Relaxed structures from a DFT study of the hcp Ru(0001) / 15.9 O atoms per nm² / fcc Rh(111) junction

They can include metastable forms and reference structures, such as a clean host or a free molecule. Learned potentials proposed many of the starting structures, and made any amorphous part.

The stack (O9Rh44Ru45), relaxed in r2SCAN under constraints:
98
Lattice="8.0879 0 0 -4.0439 7.0043 0 0 0 34" pbc="T T F"
Ru 0 1.557 6.5
Ru 2.696 1.557 6.5
Ru 5.392 1.557 6.5
Ru -1.348 3.891 6.5
Ru 1.348 3.891 6.5
Ru 4.044 3.891 6.5
Ru -2.696 6.226 6.5
Ru 0 6.226 6.5
Ru 2.696 6.226 6.5
Ru 0 0 8.635
Ru 2.696 0 8.635
Ru 5.392 0 8.635
Ru -1.348 2.335 8.635
Ru 1.348 2.335 8.635
Ru 4.044 2.335 8.635
Ru -2.696 4.67 8.635
Ru 0 4.67 8.635
Ru 2.696 4.67 8.635
Ru 0 1.553 10.746
Ru -1.351 3.893 10.746
Ru 1.351 3.893 10.746
Ru 2.694 1.557 10.751
Ru 5.393 1.557 10.751
Ru 4.044 3.889 10.753
Ru -2.694 6.227 10.753
Ru 0 6.224 10.751
Ru 2.694 6.227 10.753
Ru 0 0 12.894
Ru 2.697 -0.001 12.89
Ru 5.391 -0.001 12.89
Ru -1.344 2.336 12.88
Ru 1.344 2.336 12.88
Ru 4.044 2.334 12.889
Ru -2.696 4.668 12.894
Ru 0 4.664 12.879
Ru 2.696 4.668 12.894
Ru 0 1.507 15.098
Ru 2.626 1.594 15.075
Ru 5.462 1.594 15.075
Ru -1.388 3.911 15.099
Ru 1.388 3.911 15.099
Ru 4.044 3.858 15.077
Ru 0 6.142 15.075
Ru -2.669 6.238 15.079
Ru 2.669 6.238 15.079
O 4.044 0.775 16.191
O 1.362 0.773 16.443
O 6.726 0.773 16.443
O 0 3.11 16.395
O 2.707 3.101 16.443
O 5.381 3.101 16.443
O 4.044 5.446 16.401
O -1.344 5.459 16.443
O 1.344 5.459 16.443
Rh 0 3.11 18.434
Rh 4.044 5.446 18.427
Rh 1.352 0.773 18.464
Rh 6.736 0.773 18.464
Rh 2.701 3.108 18.463
Rh 5.387 3.108 18.463
Rh -1.35 5.447 18.463
Rh 1.35 5.447 18.463
Rh 2.723 1.537 20.576
Rh 5.365 1.537 20.576
Rh 0 1.558 20.6
Rh -1.342 3.884 20.6
Rh 1.343 3.884 20.6
Rh 4.044 3.877 20.598
Rh -2.688 6.226 20.598
Rh 2.688 6.226 20.598
Rh 0 6.253 20.575
Rh 1.353 2.328 22.795
Rh 4.044 2.331 22.797
Rh 6.735 2.328 22.795
Rh -2.692 4.663 22.798
Rh 0 4.669 22.794
Rh 2.692 4.663 22.798
Rh -4.044 7.003 22.797
Rh -1.348 7 22.797
Rh 1.348 7 22.797
Rh 1.348 0.772 24.965
Rh 4.044 0.772 24.965
Rh 6.74 0.772 24.965
Rh 0 3.107 24.965
Rh 2.696 3.107 24.965
Rh 5.392 3.107 24.965
Rh -1.348 5.441 24.965
Rh 1.348 5.441 24.965
Rh 4.044 5.441 24.965
Rh 0 1.55 27.156
Rh 2.696 1.55 27.156
Rh 5.392 1.55 27.156
Rh -1.348 3.885 27.156
Rh 1.348 3.885 27.156
Rh 4.044 3.885 27.156
Rh -2.696 6.22 27.156
Rh 0 6.22 27.156
Rh 2.696 6.22 27.156

The stack (O9Rh44Ru45), relaxed in r2SCAN under constraints:
98
Lattice="8.0879 0 0 -4.0439 7.0043 0 0 0 34" pbc="T T F"
Ru 0 1.557 6.5
Ru 2.696 1.557 6.5
Ru 5.392 1.557 6.5
Ru -1.348 3.891 6.5
Ru 1.348 3.891 6.5
Ru 4.044 3.891 6.5
Ru -2.696 6.226 6.5
Ru 0 6.226 6.5
Ru 2.696 6.226 6.5
Ru 0 0 8.635
Ru 2.696 0 8.635
Ru 5.392 0 8.635
Ru -1.348 2.335 8.635
Ru 1.348 2.335 8.635
Ru 4.044 2.335 8.635
Ru -2.696 4.67 8.635
Ru 0 4.67 8.635
Ru 2.696 4.67 8.635
Ru 1.348 3.888 10.746
Ru -0.003 6.228 10.746
Ru 2.699 6.228 10.746
Ru -0.001 1.557 10.753
Ru 2.697 1.557 10.753
Ru 5.392 1.555 10.752
Ru -1.346 3.892 10.752
Ru 4.042 3.892 10.752
Ru -2.696 6.224 10.753
Ru 1.348 2.335 12.894
Ru 4.045 2.335 12.89
Ru 6.739 2.335 12.89
Ru -2.696 4.668 12.89
Ru 0.005 4.671 12.88
Ru 2.691 4.671 12.88
Ru -1.348 7.003 12.894
Ru 1.348 6.999 12.879
Ru 4.044 7.003 12.894
Ru 5.392 1.474 15.074
Ru -0.024 1.568 15.077
Ru 2.72 1.568 15.077
Ru 1.348 3.844 15.095
Ru -1.278 3.929 15.075
Ru 3.974 3.929 15.075
Ru -2.696 6.196 15.075
Ru -0.037 6.245 15.097
Ru 2.733 6.245 15.097
O 5.392 3.111 16.19
O 1.348 0.776 16.409
O 4.047 0.79 16.448
O 6.736 0.79 16.448
O -0.014 3.107 16.448
O 2.71 3.107 16.448
O -1.359 5.436 16.447
O 1.348 5.445 16.403
O 4.055 5.436 16.447
Rh 1.348 0.772 18.416
Rh 1.348 5.441 18.421
Rh 4.048 0.781 18.452
Rh 6.736 0.781 18.452
Rh -0.007 3.106 18.452
Rh 2.703 3.106 18.452
Rh -1.357 5.435 18.452
Rh 4.053 5.435 18.452
Rh 0.002 1.551 20.593
Rh 2.694 1.551 20.593
Rh 5.392 1.587 20.57
Rh -1.379 3.868 20.569
Rh 1.348 3.9 20.599
Rh 4.075 3.868 20.569
Rh -2.696 6.223 20.593
Rh 0.012 6.215 20.599
Rh 2.684 6.215 20.599
Rh 1.348 0.77 22.797
Rh 4.046 0.774 22.797
Rh 6.738 0.774 22.797
Rh -0.002 3.104 22.798
Rh 2.698 3.104 22.798
Rh 5.392 3.106 22.779
Rh -1.349 5.437 22.798
Rh 1.348 5.44 22.801
Rh 4.045 5.437 22.798
Rh 1.348 2.329 24.953
Rh 4.044 2.329 24.953
Rh 6.74 2.329 24.953
Rh 0 4.664 24.953
Rh 2.696 4.664 24.953
Rh 5.392 4.664 24.953
Rh -1.348 6.999 24.953
Rh 1.348 6.999 24.953
Rh 4.044 6.999 24.953
Rh 0 1.551 27.143
Rh 2.696 1.551 27.143
Rh 5.392 1.551 27.143
Rh -1.348 3.886 27.143
Rh 1.348 3.886 27.143
Rh 4.044 3.886 27.143
Rh -2.696 6.221 27.143
Rh 0 6.221 27.143
Rh 2.696 6.221 27.143

The stack (O9Rh44Ru45), relaxed in r2SCAN under constraints:
98
Lattice="8.0879 0 0 -4.0439 7.0043 0 0 0 34" pbc="T T F"
Ru 0 1.557 6.5
Ru 2.696 1.557 6.5
Ru 5.392 1.557 6.5
Ru -1.348 3.891 6.5
Ru 1.348 3.891 6.5
Ru 4.044 3.891 6.5
Ru -2.696 6.226 6.5
Ru 0 6.226 6.5
Ru 2.696 6.226 6.5
Ru 0 0 8.635
Ru 2.696 0 8.635
Ru 5.392 0 8.635
Ru -1.348 2.335 8.635
Ru 1.348 2.335 8.635
Ru 4.044 2.335 8.635
Ru -2.696 4.67 8.635
Ru 0 4.67 8.635
Ru 2.696 4.67 8.635
Ru -2.693 6.228 10.749
Ru 0.003 1.555 10.767
Ru 2.696 1.554 10.75
Ru 5.388 1.556 10.768
Ru -1.349 3.895 10.767
Ru 1.349 3.892 10.75
Ru 4.043 3.892 10.75
Ru -0.002 6.228 10.751
Ru 2.697 6.225 10.751
Ru 5.398 0.003 12.896
Ru 8.083 0.003 12.901
Ru -1.348 2.335 12.923
Ru 1.343 2.337 12.901
Ru 4.047 2.337 12.902
Ru 0 4.663 12.896
Ru 2.697 4.669 12.913
Ru 5.392 4.665 12.901
Ru -1.348 7.004 12.939
Ru 2.691 1.514 15.044
Ru -0.037 6.248 15.03
Ru -2.662 6.251 15.042
Ru 0.037 1.535 15.071
Ru 5.35 1.546 15.063
Ru -1.361 3.933 15.063
Ru 1.344 3.878 15.075
Ru 4.055 3.885 15.083
Ru 2.705 6.236 15.075
O 6.733 2.339 16.342
O 0.062 0.002 16.401
O 5.339 0.002 16.353
O 1.377 2.28 16.401
O 4 2.279 16.4
O -2.67 4.736 16.401
O -0.028 4.714 16.353
O 2.694 4.67 16.358
Rh -0.013 0.028 18.437
Rh 5.432 0.03 18.409
Rh 1.314 2.334 18.437
Rh 6.718 2.348 18.413
Rh 4.012 2.394 18.448
Rh -0.008 4.624 18.409
Rh 2.699 4.667 18.426
Rh 5.323 4.666 18.448
O -0.524 6.531 18.601
Rh -0.045 1.584 20.591
Rh 2.631 1.606 20.614
Rh 5.343 1.602 20.609
Rh -1.412 3.913 20.61
Rh 1.312 3.906 20.608
Rh 3.995 3.92 20.617
Rh -2.77 6.259 20.614
Rh -0.122 6.298 20.555
Rh 2.666 6.252 20.607
Rh 1.297 0.81 22.804
Rh 3.991 0.808 22.791
Rh 6.685 0.808 22.797
Rh -0.051 3.147 22.797
Rh 5.337 3.146 22.809
Rh 2.636 3.154 22.814
Rh -1.398 5.482 22.79
Rh 1.277 5.491 22.775
Rh 3.981 5.482 22.814
Rh 2.647 0.032 24.971
Rh 5.343 0.032 24.971
Rh 8.039 0.032 24.971
Rh 1.299 2.366 24.971
Rh 3.995 2.366 24.971
Rh 6.691 2.366 24.971
Rh -0.049 4.701 24.971
Rh 2.647 4.701 24.971
Rh 5.343 4.701 24.971
Rh -0.049 1.588 27.162
Rh 2.647 1.588 27.162
Rh 5.343 1.588 27.162
Rh -1.396 3.923 27.162
Rh 1.299 3.923 27.162
Rh 3.995 3.923 27.162
Rh -2.744 6.258 27.162
Rh -0.049 6.258 27.162
Rh 2.647 6.258 27.162

The stack (O9Rh45Ru43), relaxed in r2SCAN under constraints:
97
Lattice="8.0879 0 0 -4.0439 7.0043 0 0 0 34" pbc="T T F"
Ru 0 1.557 6.5
Ru 2.696 1.557 6.5
Ru 5.392 1.557 6.5
Ru -1.348 3.891 6.5
Ru 1.348 3.891 6.5
Ru 4.044 3.891 6.5
Ru -2.696 6.226 6.5
Ru 0 6.226 6.5
Ru 2.696 6.226 6.5
Ru 0 0 8.635
Ru 2.696 0 8.635
Ru 5.392 0 8.635
Ru -1.348 2.335 8.635
Ru 1.348 2.335 8.635
Ru 4.044 2.335 8.635
Ru -2.696 4.67 8.635
Ru 0 4.67 8.635
Ru 2.696 4.67 8.635
Ru -1.345 3.887 10.738
Ru 1.345 3.887 10.738
Ru -2.694 6.225 10.746
Ru 0 6.225 10.742
Ru 2.694 6.225 10.746
Ru 0 1.562 10.751
Ru 2.697 1.558 10.761
Ru 5.391 1.558 10.761
Ru 4.044 3.885 10.768
Ru 0 0.015 12.884
Ru 2.71 0.044 12.899
Ru 5.378 0.044 12.899
Ru 1.381 2.334 12.899
Ru 4.044 2.324 12.872
Ru 6.706 2.334 12.899
Ru -2.694 4.665 12.912
Ru 0 4.658 12.909
Ru 2.694 4.665 12.912
Ru 0 1.561 15.029
Ru -1.355 3.882 15.029
Ru 1.355 3.882 15.029
Ru -2.685 6.277 15.003
Ru 0 6.272 15.018
Ru 2.685 6.277 15.003
Ru 4.044 3.841 15.075
O 2.709 0.044 16.216
O 5.379 0.044 16.216
O -1.349 2.342 16.234
O 1.349 2.342 16.234
O 0 0.022 16.285
O 4.044 2.421 16.276
O -2.68 4.687 16.295
O 0 4.681 16.331
O 2.68 4.687 16.295
Rh 2.699 0.037 18.238
Rh 5.389 0.037 18.238
Rh -1.342 2.362 18.247
Rh 1.342 2.362 18.247
Rh 4.044 2.373 18.191
Rh 0 0.027 18.319
Rh -2.687 4.703 18.32
Rh 0 4.695 18.317
Rh 2.687 4.703 18.32
Rh 2.704 1.589 20.404
Rh 5.384 1.589 20.404
Rh 0 1.593 20.459
Rh -1.349 3.914 20.466
Rh 1.349 3.914 20.466
Rh 4.044 3.908 20.461
Rh -2.688 6.263 20.46
Rh 0 6.264 20.451
Rh 2.688 6.263 20.46
Rh 1.347 0.814 22.649
Rh 4.044 0.816 22.645
Rh 6.741 0.814 22.649
Rh -1.346 5.484 22.647
Rh 1.346 5.484 22.647
Rh 4.044 5.48 22.64
Rh 0 3.144 22.651
Rh 2.697 3.145 22.651
Rh 5.391 3.145 22.651
Rh 0 0.035 24.818
Rh 2.696 0.035 24.818
Rh 5.392 0.035 24.818
Rh -1.348 2.37 24.818
Rh 1.348 2.37 24.818
Rh 4.044 2.37 24.818
Rh -2.696 4.705 24.818
Rh 0 4.705 24.818
Rh 2.696 4.705 24.818
Rh 0 1.592 27.009
Rh 2.696 1.592 27.009
Rh 5.392 1.592 27.009
Rh -1.348 3.926 27.009
Rh 1.348 3.926 27.009
Rh 4.044 3.926 27.009
Rh -2.696 6.261 27.009
Rh 0 6.261 27.009
Rh 2.696 6.261 27.009

One of the parted halves (O3Rh45), relaxed in r2SCAN with the first 18 atoms held:
48
Lattice="8.0879 0 0 -4.0439 7.0043 0 0 0 34" pbc="T T F"
Rh 0 0.006 24.988
Rh 2.696 0.006 24.988
Rh 5.392 0.006 24.988
Rh -1.348 2.341 24.988
Rh 1.348 2.341 24.988
Rh 4.044 2.341 24.988
Rh -2.696 4.676 24.988
Rh 0 4.676 24.988
Rh 2.696 4.676 24.988
Rh 0 1.563 27.178
Rh 2.696 1.563 27.178
Rh 5.392 1.563 27.178
Rh -1.348 3.897 27.178
Rh 1.348 3.897 27.178
Rh 4.044 3.897 27.178
Rh -2.696 6.232 27.178
Rh 0 6.232 27.178
Rh 2.696 6.232 27.178
O 5.392 1.568 17.223
O -1.252 5.5 17.195
O 3.947 5.5 17.195
Rh -2.696 4.674 18.326
Rh 0.002 0.026 18.416
Rh 2.695 0.027 18.417
Rh 5.393 0.004 18.431
Rh -1.315 2.321 18.41
Rh 4.012 2.321 18.411
Rh 0.047 4.658 18.403
Rh 2.65 4.658 18.404
Rh 1.348 2.338 18.5
Rh -0.007 1.554 20.608
Rh 2.704 1.554 20.608
Rh -1.356 3.891 20.601
Rh 1.348 3.895 20.62
Rh 4.052 3.891 20.602
Rh 0.008 6.227 20.636
Rh 2.688 6.227 20.636
Rh 5.392 1.563 20.67
Rh -2.696 6.233 20.666
Rh 1.348 0.793 22.813
Rh 4.035 0.783 22.807
Rh 6.749 0.784 22.806
Rh 0.002 3.122 22.849
Rh 2.695 3.122 22.849
Rh 5.392 3.125 22.798
Rh -1.349 5.446 22.808
Rh 1.348 5.44 22.799
Rh 4.045 5.446 22.808

One of the parted halves (O2Rh45), relaxed in r2SCAN with the first 18 atoms held:
47
Lattice="8.0879 0 0 -4.0439 7.0043 0 0 0 34" pbc="T T F"
Rh 0 0.006 24.988
Rh 2.696 0.006 24.988
Rh 5.392 0.006 24.988
Rh -1.348 2.341 24.988
Rh 1.348 2.341 24.988
Rh 4.044 2.341 24.988
Rh -2.696 4.676 24.988
Rh 0 4.676 24.988
Rh 2.696 4.676 24.988
Rh 0 1.563 27.178
Rh 2.696 1.563 27.178
Rh 5.392 1.563 27.178
Rh -1.348 3.897 27.178
Rh 1.348 3.897 27.178
Rh 4.044 3.897 27.178
Rh -2.696 6.232 27.178
Rh 0 6.232 27.178
Rh 2.696 6.232 27.178
O 1.348 0.784 17.228
O 5.391 3.114 17.163
Rh 4.057 2.347 18.404
Rh 6.723 2.348 18.404
Rh 1.347 2.379 18.408
Rh 5.39 4.654 18.405
Rh -1.315 6.989 18.407
Rh 4.008 6.989 18.405
Rh 0.031 4.691 18.49
Rh 2.661 4.692 18.489
Rh 1.347 6.967 18.49
Rh -0.007 1.563 20.621
Rh 2.701 1.563 20.622
Rh 5.39 1.56 20.639
Rh -1.347 3.896 20.64
Rh 1.347 3.884 20.621
Rh 4.041 3.895 20.639
Rh -2.697 6.222 20.621
Rh -0.013 6.236 20.619
Rh 2.706 6.236 20.618
Rh 4.041 0.777 22.799
Rh 6.741 0.777 22.799
Rh 0.006 3.116 22.8
Rh 2.689 3.116 22.8
Rh 5.391 3.117 22.812
Rh -1.347 5.458 22.799
Rh 4.041 5.458 22.799
Rh 1.347 0.781 22.857
Rh 1.347 5.452 22.852

One of the parted halves (O5Ru45), relaxed in r2SCAN with the first 18 atoms held:
50
Lattice="8.0879 0 0 -4.0439 7.0043 0 0 0 34" pbc="T T F"
Ru 0 1.557 6.5
Ru 2.696 1.557 6.5
Ru 5.392 1.557 6.5
Ru -1.348 3.891 6.5
Ru 1.348 3.891 6.5
Ru 4.044 3.891 6.5
Ru -2.696 6.226 6.5
Ru 0 6.226 6.5
Ru 2.696 6.226 6.5
Ru 0 0 8.635
Ru 2.696 0 8.635
Ru 5.392 0 8.635
Ru -1.348 2.335 8.635
Ru 1.348 2.335 8.635
Ru 4.044 2.335 8.635
Ru -2.696 4.67 8.635
Ru 0 4.67 8.635
Ru 2.696 4.67 8.635
Ru -1.348 3.891 10.741
Ru 1.348 3.895 10.745
Ru 4.044 3.895 10.745
Ru -2.694 6.223 10.747
Ru -0.002 6.223 10.747
Ru 2.696 1.548 10.774
Ru -0.003 1.558 10.777
Ru 5.394 1.557 10.777
Ru 2.696 6.22 10.76
Ru 2.696 0.014 12.938
Ru 1.365 2.342 12.884
Ru 4.027 2.342 12.884
Ru 2.696 4.637 12.946
Ru 0.017 4.657 12.896
Ru 5.375 4.657 12.896
Ru -4.04 7.001 12.905
Ru 1.344 7.001 12.905
Ru -1.348 2.347 12.961
Ru -2.694 6.238 14.995
Ru -0.003 6.238 14.995
Ru 2.696 6.297 14.98
Ru -0.075 1.48 15.068
Ru 2.696 1.505 15.052
Ru 5.466 1.48 15.068
Ru -1.348 3.916 15.054
Ru 1.36 3.904 15.058
Ru 4.031 3.904 15.058
O 1.316 2.287 16.25
O 4.075 2.287 16.25
O -2.721 4.756 16.263
O 0.025 4.756 16.263
O 6.74 0.687 16.437

One of the parted halves (O4Rh45), relaxed in r2SCAN with the first 18 atoms held:
49
Lattice="8.0879 0 0 -4.0439 7.0043 0 0 0 34" pbc="T T F"
Rh 0 0.006 24.988
Rh 2.696 0.006 24.988
Rh 5.392 0.006 24.988
Rh -1.348 2.341 24.988
Rh 1.348 2.341 24.988
Rh 4.044 2.341 24.988
Rh -2.696 4.676 24.988
Rh 0 4.676 24.988
Rh 2.696 4.676 24.988
Rh 0 1.563 27.178
Rh 2.696 1.563 27.178
Rh 5.392 1.563 27.178
Rh -1.348 3.897 27.178
Rh 1.348 3.897 27.178
Rh 4.044 3.897 27.178
Rh -2.696 6.232 27.178
Rh 0 6.232 27.178
Rh 2.696 6.232 27.178
O 1.432 0.859 17.163
O 5.416 3.005 17.164
O 1.24 5.485 17.162
O 4.043 5.451 17.224
Rh -0.015 0.078 18.339
Rh -2.625 4.649 18.338
Rh 2.639 4.623 18.337
Rh 2.698 0.04 18.42
Rh 4.074 2.319 18.422
Rh 1.317 6.991 18.422
Rh 1.359 2.343 18.453
Rh 6.739 2.326 18.451
Rh -0.011 4.684 18.452
Rh 5.394 1.544 20.635
Rh -0.006 1.561 20.621
Rh 2.709 1.571 20.636
Rh -1.345 3.898 20.619
Rh 1.35 3.891 20.619
Rh 4.029 3.901 20.626
Rh -2.694 6.216 20.627
Rh -0.016 6.236 20.637
Rh 2.71 6.238 20.626
Rh 4.044 0.781 22.8
Rh 6.745 0.788 22.794
Rh 0.001 3.116 22.836
Rh 2.687 3.117 22.794
Rh -1.345 5.443 22.795
Rh 4.045 5.451 22.791
Rh 1.346 0.777 22.853
Rh 5.389 3.12 22.854
Rh 1.352 5.451 22.854

One of the parted halves (O6Ru45), relaxed in r2SCAN with the first 18 atoms held:
51
Lattice="8.0879 0 0 -4.0439 7.0043 0 0 0 34" pbc="T T F"
Ru 0 1.557 6.5
Ru 2.696 1.557 6.5
Ru 5.392 1.557 6.5
Ru -1.348 3.891 6.5
Ru 1.348 3.891 6.5
Ru 4.044 3.891 6.5
Ru -2.696 6.226 6.5
Ru 0 6.226 6.5
Ru 2.696 6.226 6.5
Ru 0 0 8.635
Ru 2.696 0 8.635
Ru 5.392 0 8.635
Ru -1.348 2.335 8.635
Ru 1.348 2.335 8.635
Ru 4.044 2.335 8.635
Ru -2.696 4.67 8.635
Ru 0 4.67 8.635
Ru 2.696 4.67 8.635
Ru -0.002 1.558 10.755
Ru 2.696 1.554 10.756
Ru 5.394 1.558 10.755
Ru -1.348 3.889 10.756
Ru 1.35 3.893 10.755
Ru 4.042 3.893 10.755
Ru -2.694 6.228 10.755
Ru -0.001 6.228 10.755
Ru 2.696 6.224 10.756
Ru 1.349 2.334 12.883
Ru 4.044 2.334 12.883
Ru -2.695 4.669 12.883
Ru 0 4.669 12.884
Ru -4.044 7.004 12.884
Ru 1.349 7.004 12.884
Ru 2.697 -0.001 12.975
Ru -1.347 2.334 12.975
Ru 2.697 4.669 12.975
Ru 2.696 1.543 15.054
Ru -0.012 1.563 15.056
Ru 5.405 1.563 15.056
Ru -1.347 3.878 15.054
Ru 1.361 3.898 15.055
Ru 4.032 3.898 15.056
Ru -2.683 6.232 15.056
Ru -0.011 6.233 15.056
Ru 2.696 6.212 15.054
O 0 0 16.283
O 5.393 0 16.283
O 1.349 2.335 16.283
O 4.044 2.335 16.283
O -2.695 4.67 16.283
O 0.001 4.67 16.283

One of the parted halves (O3Rh45), relaxed in r2SCAN with the first 18 atoms held:
48
Lattice="8.0879 0 0 -4.0439 7.0043 0 0 0 34" pbc="T T F"
Rh 0 0.006 24.988
Rh 2.696 0.006 24.988
Rh 5.392 0.006 24.988
Rh -1.348 2.341 24.988
Rh 1.348 2.341 24.988
Rh 4.044 2.341 24.988
Rh -2.696 4.676 24.988
Rh 0 4.676 24.988
Rh 2.696 4.676 24.988
Rh 0 1.563 27.178
Rh 2.696 1.563 27.178
Rh 5.392 1.563 27.178
Rh -1.348 3.897 27.178
Rh 1.348 3.897 27.178
Rh 4.044 3.897 27.178
Rh -2.696 6.232 27.178
Rh 0 6.232 27.178
Rh 2.696 6.232 27.178
O 3.945 0.831 17.195
O 6.835 0.83 17.196
O 1.347 3.903 17.222
Rh 5.389 0.005 18.326
Rh 1.348 2.34 18.431
Rh -1.35 2.363 18.417
Rh 4.044 2.362 18.417
Rh -0.033 4.656 18.41
Rh 2.727 4.657 18.41
Rh -3.998 6.994 18.403
Rh -1.395 6.994 18.405
Rh -2.697 4.674 18.5
Rh 0.007 1.559 20.636
Rh 2.688 1.559 20.637
Rh -1.341 3.889 20.608
Rh 4.036 3.89 20.608
Rh -2.697 6.23 20.62
Rh 0.008 6.226 20.603
Rh 2.687 6.227 20.602
Rh 5.391 1.565 20.666
Rh 1.347 3.899 20.669
Rh 1.348 0.77 22.799
Rh 4.045 0.776 22.809
Rh 6.738 0.776 22.808
Rh -0.009 3.118 22.807
Rh 2.705 3.119 22.807
Rh 5.391 3.128 22.813
Rh -1.35 5.457 22.848
Rh 1.348 5.46 22.798
Rh 4.045 5.457 22.849

One of the parted halves (O5Ru45), relaxed in r2SCAN with the first 18 atoms held:
50
Lattice="8.0879 0 0 -4.0439 7.0043 0 0 0 34" pbc="T T F"
Ru 0 1.557 6.5
Ru 2.696 1.557 6.5
Ru 5.392 1.557 6.5
Ru -1.348 3.891 6.5
Ru 1.348 3.891 6.5
Ru 4.044 3.891 6.5
Ru -2.696 6.226 6.5
Ru 0 6.226 6.5
Ru 2.696 6.226 6.5
Ru 0 0 8.635
Ru 2.696 0 8.635
Ru 5.392 0 8.635
Ru -1.348 2.335 8.635
Ru 1.348 2.335 8.635
Ru 4.044 2.335 8.635
Ru -2.696 4.67 8.635
Ru 0 4.67 8.635
Ru 2.696 4.67 8.635
Ru 0 1.557 10.75
Ru 5.393 1.556 10.749
Ru -1.349 3.89 10.75
Ru 2.7 1.56 10.765
Ru 1.345 3.892 10.751
Ru 4.044 3.888 10.75
Ru -2.702 6.227 10.766
Ru 0.002 6.22 10.766
Ru 2.699 6.227 10.75
Ru 1.359 2.336 12.879
Ru 6.74 2.332 12.904
Ru 2.697 4.668 12.914
Ru 5.382 4.675 12.88
Ru -1.347 7.002 12.888
Ru 1.345 6.99 12.88
Ru 0.009 0.01 12.964
Ru 4.05 2.319 12.964
Ru -0.015 4.669 12.963
Ru 1.362 3.934 15.008
Ru 3.997 3.88 15.009
Ru 2.729 6.188 15.01
Ru 5.396 1.54 15.052
Ru 0.01 1.566 15.05
Ru 2.726 1.583 15.059
Ru -1.363 3.891 15.052
Ru -2.736 6.235 15.059
Ru 0.01 6.183 15.058
O 6.739 2.333 16.279
O 1.386 2.439 16.26
O 5.28 4.649 16.26
O 1.42 6.915 16.26
O -1.348 7.002 16.263

One of the parted halves (O4Rh45), relaxed in r2SCAN with the first 18 atoms held:
49
Lattice="8.0879 0 0 -4.0439 7.0043 0 0 0 34" pbc="T T F"
Rh 0 0.006 24.988
Rh 2.696 0.006 24.988
Rh 5.392 0.006 24.988
Rh -1.348 2.341 24.988
Rh 1.348 2.341 24.988
Rh 4.044 2.341 24.988
Rh -2.696 4.676 24.988
Rh 0 4.676 24.988
Rh 2.696 4.676 24.988
Rh 0 1.563 27.178
Rh 2.696 1.563 27.178
Rh 5.392 1.563 27.178
Rh -1.348 3.897 27.178
Rh 1.348 3.897 27.178
Rh 4.044 3.897 27.178
Rh -2.696 6.232 27.178
Rh 0 6.232 27.178
Rh 2.696 6.232 27.178
O 4.042 0.913 17.19
O 0 1.561 17.192
O -1.462 5.383 17.19
O 1.461 5.385 17.192
Rh 2.677 0.013 18.339
Rh 5.407 0.016 18.34
Rh -0.001 4.652 18.34
Rh -0.001 0.015 18.422
Rh -1.336 2.331 18.424
Rh 1.335 2.33 18.424
Rh 4.043 2.408 18.432
Rh 2.757 4.638 18.431
Rh 5.33 4.638 18.431
Rh 2.689 1.561 20.611
Rh 5.398 1.562 20.611
Rh -1.346 3.891 20.611
Rh 1.346 3.891 20.61
Rh -2.7 6.233 20.611
Rh 2.698 6.234 20.61
Rh -0.001 1.56 20.679
Rh 4.044 3.894 20.652
Rh 0 6.23 20.671
Rh 1.356 0.777 22.803
Rh 4.044 0.789 22.806
Rh 6.732 0.777 22.803
Rh 0 3.125 22.803
Rh 2.699 3.118 22.845
Rh 5.388 3.119 22.845
Rh -1.354 5.447 22.807
Rh 1.353 5.447 22.808
Rh 4.044 5.448 22.845

One of the parted halves (O7Ru45), relaxed in r2SCAN with the first 18 atoms held:
52
Lattice="8.0879 0 0 -4.0439 7.0043 0 0 0 34" pbc="T T F"
Ru 0 1.557 6.5
Ru 2.696 1.557 6.5
Ru 5.392 1.557 6.5
Ru -1.348 3.891 6.5
Ru 1.348 3.891 6.5
Ru 4.044 3.891 6.5
Ru -2.696 6.226 6.5
Ru 0 6.226 6.5
Ru 2.696 6.226 6.5
Ru 0 0 8.635
Ru 2.696 0 8.635
Ru 5.392 0 8.635
Ru -1.348 2.335 8.635
Ru 1.348 2.335 8.635
Ru 4.044 2.335 8.635
Ru -2.696 4.67 8.635
Ru 0 4.67 8.635
Ru 2.696 4.67 8.635
Ru 2.696 1.553 10.739
Ru -2.692 6.228 10.738
Ru -0.003 6.228 10.738
Ru 0.002 1.556 10.76
Ru 5.39 1.556 10.76
Ru -1.348 3.894 10.761
Ru 1.347 3.891 10.761
Ru 4.045 3.891 10.761
Ru 2.696 6.227 10.762
Ru 1.35 2.34 12.889
Ru 4.043 2.34 12.888
Ru 0.005 4.666 12.889
Ru 2.696 4.67 12.937
Ru 5.387 4.666 12.889
Ru 1.353 7.001 12.888
Ru 4.039 7.001 12.888
Ru -1.348 2.334 12.951
Ru -1.348 7.003 12.957
Ru 2.696 1.517 15.055
Ru -0.012 1.563 15.051
Ru 5.404 1.562 15.051
Ru -1.348 3.877 15.05
Ru 1.332 3.882 15.11
Ru 4.061 3.882 15.11
Ru -2.662 6.245 15.055
Ru -0.033 6.245 15.055
Ru 2.696 6.245 15.11
O 0.036 0.041 16.292
O 5.356 0.041 16.292
O 1.33 2.283 16.292
O 4.062 2.283 16.292
O -2.641 4.68 16.292
O -0.054 4.68 16.291
O 2.696 4.67 16.293
